Relaxed structures: amorphous Al0.5Ga0.5O1.09N0.27 on GaN

The learned potential PET-MAD made the insulator by melting and quenching. DFT then relaxed each cell, the stacks only partly.

A periodic stack with two interfaces, and hydrogen caps where the channel is cut (Al29Ga149H18N138O69), relaxed in r2SCAN:
403
Lattice="9.5674 5.5237 0 -9.5674 5.5237 0 0 0 47.4768" pbc="T T T"
Ga 1.609 2.763 0.018
Ga 4.732 2.796 0.022
Ga -6.425 5.524 0.12
Ga -3.216 5.567 0.066
Ga 1.559 8.287 0.147
N -0.038 1.838 0.543
N -3.215 1.857 0.645
N -4.807 4.598 0.598
N 1.591 4.604 0.645
N 7.952 4.615 0.613
N 4.772 4.652 0.566
N -0.078 7.341 0.597
N 3.178 7.389 0.649
N 3.175 1.846 0.698
N -1.636 4.602 0.675
N -3.242 7.406 0.669
N 1.529 10.139 0.692
Ga -3.195 1.845 2.579
Ga -0.007 1.839 2.554
Ga 3.19 1.847 2.622
Ga -4.783 4.591 2.574
Ga -1.595 4.601 2.606
Ga 1.599 4.608 2.578
Ga 4.78 4.617 2.554
Ga 7.97 4.606 2.572
Ga -3.195 7.375 2.602
Ga -0.02 7.356 2.575
Ga 3.2 7.363 2.581
Ga 1.58 10.131 2.625
N 0 0 3.237
N -4.784 2.762 3.237
N -1.595 2.762 3.237
N 1.595 2.762 3.237
N 4.784 2.762 3.237
N -6.378 5.524 3.237
N -3.189 5.524 3.237
N 0 5.524 3.237
N 3.189 5.524 3.237
N 6.378 5.524 3.237
N -1.595 8.286 3.237
N 1.595 8.286 3.237
Ga 0 0 5.194
Ga -4.784 2.762 5.194
Ga -1.595 2.762 5.194
Ga 1.595 2.762 5.194
Ga 4.784 2.762 5.194
Ga -6.378 5.524 5.194
Ga -3.189 5.524 5.194
Ga 0 5.524 5.194
Ga 3.189 5.524 5.194
Ga 6.378 5.524 5.194
Ga -1.595 8.286 5.194
Ga 1.595 8.286 5.194
N -3.189 1.841 5.835
N 0 1.841 5.835
N 3.189 1.841 5.835
N -7.973 4.603 5.835
N -4.784 4.603 5.835
N -1.595 4.603 5.835
N 1.595 4.603 5.835
N 4.784 4.603 5.835
N 7.973 4.603 5.835
N -3.189 7.365 5.835
N 0 7.365 5.835
N 3.189 7.365 5.835
Ga -3.189 1.841 7.791
Ga 0 1.841 7.791
Ga 3.189 1.841 7.791
Ga -7.973 4.603 7.791
Ga -4.784 4.603 7.791
Ga -1.595 4.603 7.791
Ga 1.595 4.603 7.791
Ga 4.784 4.603 7.791
Ga 7.973 4.603 7.791
Ga -3.189 7.365 7.791
Ga 0 7.365 7.791
Ga 3.189 7.365 7.791
N 0 0 8.432
N -4.784 2.762 8.432
N -1.595 2.762 8.432
N 1.595 2.762 8.432
N 4.784 2.762 8.432
N -6.378 5.524 8.432
N -3.189 5.524 8.432
N 0 5.524 8.432
N 3.189 5.524 8.432
N 6.378 5.524 8.432
N -1.595 8.286 8.432
N 1.595 8.286 8.432
Ga 0 0 10.389
Ga -4.784 2.762 10.389
Ga -1.595 2.762 10.389
Ga 1.595 2.762 10.389
Ga 4.784 2.762 10.389
Ga -6.378 5.524 10.389
Ga -3.189 5.524 10.389
Ga 0 5.524 10.389
Ga 3.189 5.524 10.389
Ga 6.378 5.524 10.389
Ga -1.595 8.286 10.389
Ga 1.595 8.286 10.389
N -3.189 1.841 11.029
N 0 1.841 11.029
N 3.189 1.841 11.029
N -7.973 4.603 11.029
N -4.784 4.603 11.029
N -1.595 4.603 11.029
N 1.595 4.603 11.029
N 4.784 4.603 11.029
N 7.973 4.603 11.029
N -3.189 7.365 11.029
N 0 7.365 11.029
N 3.189 7.365 11.029
H -3.189 1.841 12.049
H 0 1.841 12.049
H 3.189 1.841 12.049
H -7.973 4.603 12.049
H -1.595 4.603 12.049
H 4.784 4.603 12.049
H -3.189 7.365 12.049
H 0 7.365 12.049
H 3.189 7.365 12.049
H -3.189 1.841 16.009
H 0 1.841 16.009
H 3.189 1.841 16.009
H -7.973 4.603 16.009
H -1.595 4.603 16.009
H 4.784 4.603 16.009
H -3.189 7.365 16.009
H 0 7.365 16.009
H 3.189 7.365 16.009
N -3.189 1.841 17.029
N 0 1.841 17.029
N 3.189 1.841 17.029
N -7.973 4.603 17.029
N -4.784 4.603 17.029
N -1.595 4.603 17.029
N 1.595 4.603 17.029
N 4.784 4.603 17.029
N 7.973 4.603 17.029
N -3.189 7.365 17.029
N 0 7.365 17.029
N 3.189 7.365 17.029
Ga 0 0 17.669
Ga -4.784 2.762 17.669
Ga -1.595 2.762 17.669
Ga 1.595 2.762 17.669
Ga 4.784 2.762 17.669
Ga -6.378 5.524 17.669
Ga -3.189 5.524 17.669
Ga 0 5.524 17.669
Ga 3.189 5.524 17.669
Ga 6.378 5.524 17.669
Ga -1.595 8.286 17.669
Ga 1.595 8.286 17.669
N 0 0 19.626
N -4.784 2.762 19.626
N -1.595 2.762 19.626
N 1.595 2.762 19.626
N 4.784 2.762 19.626
N -6.378 5.524 19.626
N -3.189 5.524 19.626
N 0 5.524 19.626
N 3.189 5.524 19.626
N 6.378 5.524 19.626
N -1.595 8.286 19.626
N 1.595 8.286 19.626
Ga -3.189 1.841 20.266
Ga 0 1.841 20.266
Ga 3.189 1.841 20.266
Ga -7.973 4.603 20.266
Ga -4.784 4.603 20.266
Ga -1.595 4.603 20.266
Ga 1.595 4.603 20.266
Ga 4.784 4.603 20.266
Ga 7.973 4.603 20.266
Ga -3.189 7.365 20.266
Ga 0 7.365 20.266
Ga 3.189 7.365 20.266
N -3.189 1.841 22.223
N 0 1.841 22.223
N 3.189 1.841 22.223
N -7.973 4.603 22.223
N -4.784 4.603 22.223
N -1.595 4.603 22.223
N 1.595 4.603 22.223
N 4.784 4.603 22.223
N 7.973 4.603 22.223
N -3.189 7.365 22.223
N 0 7.365 22.223
N 3.189 7.365 22.223
Ga 0 0 22.863
Ga -4.784 2.762 22.863
Ga -1.595 2.762 22.863
Ga 1.595 2.762 22.863
Ga 4.784 2.762 22.863
Ga -6.378 5.524 22.863
Ga -3.189 5.524 22.863
Ga 0 5.524 22.863
Ga 3.189 5.524 22.863
Ga 6.378 5.524 22.863
Ga -1.595 8.286 22.863
Ga 1.595 8.286 22.863
N 0 0 24.82
N -4.784 2.762 24.82
N -1.595 2.762 24.82
N 1.595 2.762 24.82
N 4.784 2.762 24.82
N -6.378 5.524 24.82
N -3.189 5.524 24.82
N 0 5.524 24.82
N 3.189 5.524 24.82
N 6.378 5.524 24.82
N -1.595 8.286 24.82
N 1.595 8.286 24.82
Ga -3.181 1.839 25.449
Ga -4.78 4.601 25.444
Ga 7.969 4.614 25.429
Ga 0.001 1.842 25.454
Ga -1.581 4.604 25.481
Ga 1.59 4.603 25.498
Ga 4.784 4.594 25.47
Ga -6.362 7.368 25.469
Ga -3.198 7.372 25.453
Ga 0.027 7.354 25.508
Ga 3.187 7.361 25.499
Ga 1.595 10.124 25.482
N -3.148 1.824 27.39
N 0.01 1.829 27.398
N -7.963 4.617 27.445
N -4.747 4.584 27.386
N -1.565 4.598 27.444
N 1.603 4.574 27.449
N 4.81 4.573 27.415
N 7.965 4.627 27.364
N -6.296 7.352 27.416
N -3.166 7.383 27.403
N 3.226 7.345 27.483
N 0.081 7.358 27.489
Ga -1.536 8.306 27.904
Ga -4.728 2.741 28.006
Ga 1.645 2.688 28.016
Ga -6.341 5.504 28.024
Ga -3.149 5.539 27.972
Ga 6.37 5.521 28.028
Ga -0.018 11.034 28.008
Ga -1.574 2.759 28.054
Ga 3.218 5.481 28.071
Ga -4.741 8.296 28.179
Ga 1.67 8.314 28.239
Ga 0.016 5.508 28.252
O -1.704 8.503 29.732
O -4.266 3.006 29.817
O -5.912 5.551 29.841
O -1.513 2.449 29.921
N 1.651 2.401 29.924
O 3.267 5.086 29.892
O 9.174 5.587 29.878
O 6.099 5.676 29.906
O -3.224 5.756 29.863
O 2.029 8.712 29.959
N 0.088 5.256 30.1
N -4.614 8.268 30.2
Ga 1.63 4.277 30.436
Al 0.011 1.703 30.525
Al -4.513 4.639 30.453
Al -2.914 7.421 30.533
Ga -6.226 7.21 30.74
Ga -3.115 1.811 30.758
Ga 4.87 4.592 30.931
Al -1.184 9.809 30.864
Al 1.662 8.683 31.647
Al -0.215 6.112 31.681
O -1.759 7.012 31.844
O 1.429 6.934 31.922
O 0.174 9.584 31.939
O 7.007 4.064 31.988
O -4.573 4.357 32.149
O 2.059 4.1 32.231
O 0.065 1.853 32.269
O 4.253 5.526 32.522
N -6.449 6.727 32.522
N 6.526 7.142 32.596
Al 2.444 5.734 32.82
Ga 1.769 2.333 33.059
Al -2.15 8.261 33.125
Al -5.758 5.202 33.249
O -0.081 5.419 33.34
N 2.36 9.417 33.421
Ga -1.364 1.535 33.479
Ga -3.58 3.407 33.642
Al 5.371 6.098 33.916
O -3.512 7.685 33.933
Ga 0.529 9.854 33.946
O -0.633 8.357 34.07
O 2.108 6.49 34.41
O 4.718 7.709 34.396
N -1.832 3.098 34.538
O -4.47 4.963 34.528
O 9.017 5.715 34.488
N 1.434 3.053 34.732
Ga -0.243 4.094 34.692
Ga 0.103 6.794 34.694
Ga 2.986 8.131 34.691
O 4.598 4.714 35.14
Ga -3.382 6.385 35.187
Ga 3.13 3.669 35.303
O -1.548 5.911 35.44
O 6.571 6.135 35.369
Ga -2.178 2.284 36.251
O 0.583 9.844 36.254
Al 8.793 5.434 36.394
O 0.256 4.409 36.504
O 0.439 7.115 36.514
O 3.013 8.466 36.525
Al 5.702 5.063 36.624
O 3.051 2.603 36.759
O -3.796 7.002 36.775
Ga 1 2.681 36.9
Al -0.686 5.814 37.018
N -0.625 1.625 37.105
Al 1.287 8.521 37.163
O 7.377 4.809 37.41
Al 4.508 8.079 37.444
O -3.344 2.991 37.465
O 4.728 6.325 37.492
Al -5.015 7.711 37.684
O 5.037 3.893 38.038
O -1.339 5.613 38.522
N 1.229 2.733 38.815
O -5.584 6.57 38.9
O 1.357 8.305 38.854
Ga 4.69 5.359 39.144
Al 7.42 4.815 39.246
N 4.291 8.555 39.264
Ga -0.461 1.993 39.372
O 2.9 5.556 39.509
O 8.998 5.567 39.488
Ga -3.422 2.521 39.641
Ga 2.7 7.537 39.728
Ga 2.424 1.514 39.796
Al 1.847 4.149 39.839
Ga -5.486 4.869 39.937
Al -1.186 5.185 40.124
N 6.171 6.112 40.135
N -1.786 3.281 40.356
O -2.481 9.102 40.376
O 0.53 4.988 40.697
N -7.233 5.34 40.696
Al -9.069 5.252 40.877
O 2.584 2.996 40.979
O -1.717 6.464 41.197
O 0.29 1.484 41.322
N -4.534 5.194 41.492
O 2.333 7.322 41.51
O 0.019 9.173 41.617
Al -1.752 8.409 41.771
Al 6.353 5.713 42.114
Ga 1.353 5.799 42.158
Al 1.422 2.564 42.334
Ga -1.633 3.024 42.309
Al -3.079 5.934 42.264
Al 1.402 8.498 42.436
Ga -6.081 5.603 42.507
O 4.88 5.255 42.841
O 7.567 4.598 42.899
O -2.808 1.752 43.061
O -2.755 7.536 43.072
N 2.028 4.38 43.166
O -2.228 4.636 43.24
O 2.329 1.425 43.317
O -0.086 2.974 43.327
O 0.701 7.129 43.366
O 2.194 9.71 43.403
Ga 3.6 5.044 43.989
O -4.948 6.304 43.989
Ga 0.933 3.897 44.652
Ga 7.842 4.619 44.713
Ga -3.524 7.363 44.745
Al -3.177 1.966 44.837
Al -1.773 4.747 44.937
Al -6.353 7.094 44.863
Al 1.606 10 45.025
Ga 1.286 6.644 45.061
N -0.069 5.284 45.531
N 2.885 5.739 45.523
O -0.033 10.632 45.484
O 4.55 2.639 45.646
O -1.917 3.068 45.594
O 6.738 5.872 45.584
O 4.957 8.113 45.556
O -2.144 8.556 45.608
O 1.84 2.642 45.66
O -2.882 5.848 45.739
O -6.844 5.597 45.795
O 1.452 8.381 45.767
Ga 3.167 5.57 47.349
Ga 4.754 8.273 47.34
Ga 9.531 5.504 47.402
Ga 6.38 5.571 47.442
Ga -1.676 8.301 47.422
Ga -1.658 2.789 47.465
Ga -0.035 5.457 47.462

A periodic stack with two interfaces, and hydrogen caps where the channel is cut (Al29Ga149H18N138O69), relaxed in r2SCAN:
403
Lattice="9.5674 5.5237 0 -9.5674 5.5237 0 0 0 48.4346" pbc="T T T"
Ga -3.249 5.565 0.027
Ga 4.765 8.28 0.008
Ga 3.231 5.567 0.074
Ga -1.656 8.228 0.096
Ga 1.539 2.78 0.167
N -1.636 4.588 0.558
N -6.424 7.325 0.629
N 6.347 7.325 0.6
N -1.559 10.1 0.634
N 1.582 10.112 0.648
N -0.067 1.83 0.658
N -4.799 4.586 0.666
N 4.801 4.592 0.652
N 1.612 4.65 0.659
N -0.041 7.331 0.667
N -3.297 7.388 0.671
N 3.165 7.401 0.662
Ga -0.019 1.832 2.598
Ga -4.789 4.601 2.6
Ga -1.599 4.599 2.557
Ga 1.596 4.622 2.609
Ga 4.791 4.597 2.596
Ga -6.373 7.354 2.59
Ga -3.209 7.371 2.604
Ga 0.002 7.361 2.595
Ga 3.183 7.378 2.595
Ga 6.374 7.361 2.575
Ga -1.583 10.127 2.587
Ga 1.592 10.124 2.582
N 0 0 3.237
N -4.784 2.762 3.237
N -1.595 2.762 3.237
N 1.595 2.762 3.237
N 4.784 2.762 3.237
N -6.378 5.524 3.237
N -3.189 5.524 3.237
N 0 5.524 3.237
N 3.189 5.524 3.237
N 6.378 5.524 3.237
N -1.595 8.286 3.237
N 1.595 8.286 3.237
Ga 0 0 5.194
Ga -4.784 2.762 5.194
Ga -1.595 2.762 5.194
Ga 1.595 2.762 5.194
Ga 4.784 2.762 5.194
Ga -6.378 5.524 5.194
Ga -3.189 5.524 5.194
Ga 0 5.524 5.194
Ga 3.189 5.524 5.194
Ga 6.378 5.524 5.194
Ga -1.595 8.286 5.194
Ga 1.595 8.286 5.194
N -3.189 1.841 5.835
N 0 1.841 5.835
N 3.189 1.841 5.835
N -7.973 4.603 5.835
N -4.784 4.603 5.835
N -1.595 4.603 5.835
N 1.595 4.603 5.835
N 4.784 4.603 5.835
N 7.973 4.603 5.835
N -3.189 7.365 5.835
N 0 7.365 5.835
N 3.189 7.365 5.835
Ga -3.189 1.841 7.792
Ga 0 1.841 7.792
Ga 3.189 1.841 7.792
Ga -7.973 4.603 7.792
Ga -4.784 4.603 7.792
Ga -1.595 4.603 7.792
Ga 1.595 4.603 7.792
Ga 4.784 4.603 7.792
Ga 7.973 4.603 7.792
Ga -3.189 7.365 7.792
Ga 0 7.365 7.792
Ga 3.189 7.365 7.792
N 0 0 8.432
N -4.784 2.762 8.432
N -1.595 2.762 8.432
N 1.595 2.762 8.432
N 4.784 2.762 8.432
N -6.378 5.524 8.432
N -3.189 5.524 8.432
N 0 5.524 8.432
N 3.189 5.524 8.432
N 6.378 5.524 8.432
N -1.595 8.286 8.432
N 1.595 8.286 8.432
Ga 0 0 10.389
Ga -4.784 2.762 10.389
Ga -1.595 2.762 10.389
Ga 1.595 2.762 10.389
Ga 4.784 2.762 10.389
Ga -6.378 5.524 10.389
Ga -3.189 5.524 10.389
Ga 0 5.524 10.389
Ga 3.189 5.524 10.389
Ga 6.378 5.524 10.389
Ga -1.595 8.286 10.389
Ga 1.595 8.286 10.389
N -3.189 1.841 11.029
N 0 1.841 11.029
N 3.189 1.841 11.029
N -7.973 4.603 11.029
N -4.784 4.603 11.029
N -1.595 4.603 11.029
N 1.595 4.603 11.029
N 4.784 4.603 11.029
N 7.973 4.603 11.029
N -3.189 7.365 11.029
N 0 7.365 11.029
N 3.189 7.365 11.029
H -3.189 1.841 12.049
H 0 1.841 12.049
H 3.189 1.841 12.049
H -7.973 4.603 12.049
H -1.595 4.603 12.049
H 4.784 4.603 12.049
H -3.189 7.365 12.049
H 0 7.365 12.049
H 3.189 7.365 12.049
H -3.189 1.841 16.009
H 0 1.841 16.009
H 3.189 1.841 16.009
H -7.973 4.603 16.009
H -1.595 4.603 16.009
H 4.784 4.603 16.009
H -3.189 7.365 16.009
H 0 7.365 16.009
H 3.189 7.365 16.009
N -3.189 1.841 17.029
N 0 1.841 17.029
N 3.189 1.841 17.029
N -7.973 4.603 17.029
N -4.784 4.603 17.029
N -1.595 4.603 17.029
N 1.595 4.603 17.029
N 4.784 4.603 17.029
N 7.973 4.603 17.029
N -3.189 7.365 17.029
N 0 7.365 17.029
N 3.189 7.365 17.029
Ga 0 0 17.669
Ga -4.784 2.762 17.669
Ga -1.595 2.762 17.669
Ga 1.595 2.762 17.669
Ga 4.784 2.762 17.669
Ga -6.378 5.524 17.669
Ga -3.189 5.524 17.669
Ga 0 5.524 17.669
Ga 3.189 5.524 17.669
Ga 6.378 5.524 17.669
Ga -1.595 8.286 17.669
Ga 1.595 8.286 17.669
N 0 0 19.626
N -4.784 2.762 19.626
N -1.595 2.762 19.626
N 1.595 2.762 19.626
N 4.784 2.762 19.626
N -6.378 5.524 19.626
N -3.189 5.524 19.626
N 0 5.524 19.626
N 3.189 5.524 19.626
N 6.378 5.524 19.626
N -1.595 8.286 19.626
N 1.595 8.286 19.626
Ga -3.189 1.841 20.266
Ga 0 1.841 20.266
Ga 3.189 1.841 20.266
Ga -7.973 4.603 20.266
Ga -4.784 4.603 20.266
Ga -1.595 4.603 20.266
Ga 1.595 4.603 20.266
Ga 4.784 4.603 20.266
Ga 7.973 4.603 20.266
Ga -3.189 7.365 20.266
Ga 0 7.365 20.266
Ga 3.189 7.365 20.266
N -3.189 1.841 22.223
N 0 1.841 22.223
N 3.189 1.841 22.223
N -7.973 4.603 22.223
N -4.784 4.603 22.223
N -1.595 4.603 22.223
N 1.595 4.603 22.223
N 4.784 4.603 22.223
N 7.973 4.603 22.223
N -3.189 7.365 22.223
N 0 7.365 22.223
N 3.189 7.365 22.223
Ga 0 0 22.863
Ga -4.784 2.762 22.863
Ga -1.595 2.762 22.863
Ga 1.595 2.762 22.863
Ga 4.784 2.762 22.863
Ga -6.378 5.524 22.863
Ga -3.189 5.524 22.863
Ga 0 5.524 22.863
Ga 3.189 5.524 22.863
Ga 6.378 5.524 22.863
Ga -1.595 8.286 22.863
Ga 1.595 8.286 22.863
N 0 0 24.82
N -4.784 2.762 24.82
N -1.595 2.762 24.82
N 1.595 2.762 24.82
N 4.784 2.762 24.82
N -6.378 5.524 24.82
N -3.189 5.524 24.82
N 0 5.524 24.82
N 3.189 5.524 24.82
N 6.378 5.524 24.82
N -1.595 8.286 24.82
N 1.595 8.286 24.82
Ga -4.784 4.601 25.444
Ga -1.589 4.59 25.444
Ga 1.61 4.625 25.441
Ga -0.017 7.357 25.433
Ga -3.175 1.84 25.498
Ga 0.006 1.844 25.483
Ga -7.973 4.609 25.45
Ga 4.787 4.594 25.547
Ga 7.965 4.613 25.46
Ga -6.354 7.366 25.466
Ga -3.199 7.367 25.47
Ga 3.198 7.358 25.465
N 0.092 1.849 27.448
N -7.957 4.594 27.408
N -4.774 4.607 27.38
N -1.559 4.564 27.359
N 7.969 4.632 27.39
N 1.676 4.685 27.359
N -3.194 7.343 27.424
N -0.055 7.348 27.369
N -6.29 7.354 27.415
N 3.218 7.377 27.424
N -3.141 1.857 27.461
N 4.816 4.568 27.571
Ga 1.727 2.837 27.933
Ga 1.566 8.253 27.906
Ga -4.741 2.795 28.025
Ga -9.545 5.517 28.043
Ga -6.362 5.523 28.02
Ga -3.141 5.476 27.961
Ga 0.025 5.494 27.993
Ga -1.638 8.304 27.984
Ga -1.52 2.777 28.162
Ga 3.243 5.548 28.187
Ga 6.422 5.557 28.186
Ga -4.732 8.213 28.275
O 2.265 3.301 29.67
O 1.151 8.072 29.723
O 0.131 5.09 29.769
O -3.025 5.27 29.781
O -4.696 2.927 29.911
O -6.24 5.578 29.876
O -1.793 8.543 29.871
O -0.166 10.724 29.875
N -1.166 2.768 30.041
O 3.497 6.199 30.02
N 6.422 5.657 30.137
N -4.503 7.958 30.316
Al -0.171 9.028 30.454
Al 0.662 3.293 30.573
Ga -1.364 1.009 30.811
Ga 3.161 1.942 30.83
Al 6.352 3.837 30.788
Al -5.565 4.211 30.823
Ga -1.396 4.673 30.805
Al 5.085 6.829 30.785
Al 2.216 7.145 30.827
Al -3.606 6.379 31.03
O 1.297 1.728 31.198
O 2.833 8.671 31.617
O -2.008 6.175 31.814
O -4.733 5.297 31.956
O 0.071 4.047 32.069
O 1.597 6.395 32.175
N -0.086 8.72 32.256
O 6.784 3.967 32.471
O 5.257 7.22 32.451
N -0.73 0.672 32.553
O 3.131 1.852 32.802
Al 1.184 1.213 32.896
Al 1.645 8.979 32.932
Ga -0.985 7.151 33.018
Al -1.179 10.013 32.964
Al 1.103 5.05 33.111
O -7.488 5.176 33.2
Al -5.681 5.577 33.499
O -0.105 5.913 34.096
Ga 5.22 7.855 34.146
N 2.318 4.239 34.18
Al 3.718 2.792 34.267
O -2.258 7.563 34.269
Ga -1.091 1.118 34.384
O -5.383 3.963 34.351
O -4.745 6.772 34.414
O 0.609 1.93 34.515
O 1.433 8.277 34.51
O 4.925 4.135 34.581
O -2.461 2.341 34.73
Al -2.925 9.169 34.729
N -1.261 10.167 34.859
Ga 3.501 5.348 35.25
Al 1.456 3.313 35.59
Al -3.422 6.694 35.59
N 4.176 7.123 35.624
Ga 2.927 8.635 35.638
Al -0.552 5.758 35.765
Ga 0.138 9.048 35.78
O 2.925 2.278 35.858
O -2.274 5.35 35.86
Ga -2.015 3.471 36.164
O -0.138 4.019 36.172
O -3.168 8.349 36.312
O -0.366 7.277 36.673
N 1.679 9.512 36.746
O 2.57 4.76 36.791
O -4.51 6.078 36.982
Al -5.871 7.178 37.345
N -3.191 3.149 37.535
Ga 5.045 7.304 37.516
O 5.219 5.393 37.753
Ga 6.166 3.738 37.881
Ga -3.529 4.918 38.066
O 4.453 2.98 38.245
Al 3.636 4.533 38.175
Ga -7.555 4.899 38.263
O -7.145 6.592 38.323
Ga -0.996 7.459 38.453
N 3.741 7.842 38.798
N -1.845 9.093 38.847
O -2.151 6.013 38.964
Ga 2.376 6.684 39.345
O 0.631 7.396 39.47
N 2.848 4.976 39.717
O -4.448 5.058 39.716
O -7.352 4.333 40.016
Ga -5.57 3.62 40.108
Ga -3.157 6.104 40.583
Ga 0.883 8.776 40.719
Ga -2.081 9.332 40.682
Al 2.799 4.21 41.326
O -3.093 7.779 41.29
N -0.477 9.637 41.531
O 6.332 4.759 41.824
O -5.235 3.408 41.92
O 1.86 7.911 42.041
O 3.897 3.205 42.126
O -2.827 5.06 42.129
O 1.488 4.903 42.187
Al 5.537 3.202 42.667
Al -3.908 3.877 43.052
Ga 1.64 6.381 43.101
Ga 6.539 5.937 43.221
Al 2.967 8.869 43.178
Ga -0.161 9.884 43.277
O -3.109 2.26 43.566
Ga -2.215 6.092 43.597
O 1.635 9.936 43.888
N -3.329 7.501 43.988
O 5.356 4.795 44.076
O 8.21 5.774 44.094
O -0.12 6.197 44.118
O 2.972 7.28 44.12
O -5.318 4.232 44.179
O -0.351 3.245 44.573
O -2.871 4.533 44.605
O -0.795 8.934 44.747
O 1.924 1.429 44.91
Al -2.068 2.995 44.87
O 2.225 4.441 44.899
Al 0.52 4.702 45.108
Al -7.781 5.245 45.472
Al 2.695 2.888 45.56
Al 8.169 4.832 45.643
Ga 0.177 1.853 45.795
Al -4.783 4.596 45.814
Ga 4.902 4.734 45.81
Ga -3.525 7.491 45.81
Ga -0.14 7.477 45.78
Ga 3.119 7.459 45.941
N 4.45 2.958 46.412
N -9.435 5.561 46.449
O -1.7 2.399 46.512
N 1.491 8.171 46.509
O -4.882 2.953 46.56
O 6.643 5.094 46.573
O -6.366 5.204 46.552
O -0.037 5.595 46.552
O -3.769 5.792 46.68
O 3.794 5.902 46.736
O -1.821 7.861 46.719
O 1.342 2.955 46.802
Ga -1.65 2.725 48.36
Ga 4.672 2.779 48.369
Ga -9.535 5.515 48.377
Ga -6.397 5.469 48.422
Ga -0.007 5.512 48.392
Ga 6.42 5.474 48.43
Ga 1.532 8.275 48.388
